Relaxed surfaces of N3F7H12Ti4O6 (C2)

Miller indices refer to the conventional cell with roughly a = 5.5 Å, b = 5.5 Å, c = 16.7 Å, beta = 99.5°. A slab's termination, or an adsorbate's site, needn't be the most stable one. Unless it was free, the lattice is the bulk crystal's, which may come from another functional.

A (001) slab (7 F, 12 H, 3 N, 6 O and 4 Ti atoms), relaxed in r2SCAN+rVV10:
32
Lattice="3.9446 0 0 -0.0163 3.9445 0 0 0 30.6547" pbc="T T F"
F 1.965 1.94 7.348
Ti 1.969 1.77 9.077
O 1.977 0.05 9.299
F -0.005 1.981 9.294
H 0.823 3.881 10.696
H 3.114 3.891 10.69
F 1.952 1.978 11.253
N -0.005 3.925 11.292
H 0.016 0.841 11.849
H -0.012 3.151 11.978
O 3.864 2.001 13.218
Ti 2.073 1.847 13.277
O 1.939 0.068 13.357
H 0.771 3.914 14.662
H 3.08 3.91 14.763
F 1.945 1.991 15.327
N -0.013 3.941 15.327
H 0.031 0.848 15.892
H 0.017 3.158 15.993
O 3.868 2.006 17.297
O 1.944 0.072 17.437
Ti 2.09 1.864 17.378
H 0.777 3.943 18.677
H 3.087 3.925 18.806
F 1.958 1.984 19.402
N 0.003 3.933 19.363
H 0.051 0.814 19.964
H 0.051 3.106 19.959
O 3.886 1.967 21.355
F 1.947 3.941 21.361
Ti 2.166 1.969 21.578
F 1.997 1.972 23.307

A (001) slab (14 F, 24 H, 6 N, 12 O and 8 Ti atoms), relaxed in r2SCAN+rVV10 with the first 38 atoms held:
64
Lattice="3.9446 0 0 -0.0163 3.9445 0 0 0 46.8856" pbc="T T F"
H 0.771 3.915 14.661
H 3.079 3.911 14.762
F 1.944 1.992 15.327
N -0.013 3.941 15.327
H 0.03 0.849 15.893
H 0.016 3.157 15.993
O 3.868 2.006 17.295
O 1.945 0.074 17.433
Ti 2.092 1.863 17.375
H 0.795 0 18.671
H 3.087 3.925 18.8
F 1.957 1.985 19.4
N 0.004 3.934 19.357
H 0.051 0.815 19.96
H 0.053 3.107 19.956
O 3.884 1.967 21.335
F 1.95 3.942 21.344
Ti 2.175 1.968 21.564
F 1.993 1.977 23.305
F 0.002 3.939 23.581
Ti 0.011 3.756 25.322
F 1.998 0.029 25.541
O 0.02 2.048 25.551
H 1.172 1.941 26.926
H 2.825 1.93 26.93
F 0.01 0.03 27.485
N 1.998 1.975 27.529
H 2.003 2.836 28.085
H 1.991 1.201 28.215
O 1.922 0.05 29.453
Ti 0.116 3.84 29.51
O 3.926 2.063 29.59
H 2.775 1.966 30.892
H 1.138 1.962 30.993
F 0.003 0.043 31.558
N 1.99 1.992 31.558
H 2.017 2.845 32.123
H 2.02 1.208 32.224
F 1.965 1.94 7.348
Ti 1.969 1.77 9.077
O 1.977 0.05 9.299
F -0.005 1.981 9.294
H 0.823 3.881 10.696
H 3.114 3.891 10.69
F 1.952 1.978 11.253
N -0.005 3.925 11.292
H 0.016 0.841 11.849
H -0.012 3.151 11.978
O 3.864 2.001 13.218
Ti 2.073 1.847 13.277
O 1.939 0.068 13.357
O 1.927 0.056 33.528
Ti 0.133 3.859 33.609
O 3.931 2.067 33.668
H 2.78 1.994 34.908
H 1.146 1.976 35.037
F 0.017 0.035 35.633
N 2.006 1.984 35.593
H 2.054 1.156 36.19
H 2.038 2.809 36.195
O 1.945 0.018 37.586
F 0.006 1.992 37.591
Ti 0.225 0.019 37.809
F 0.056 0.022 39.538
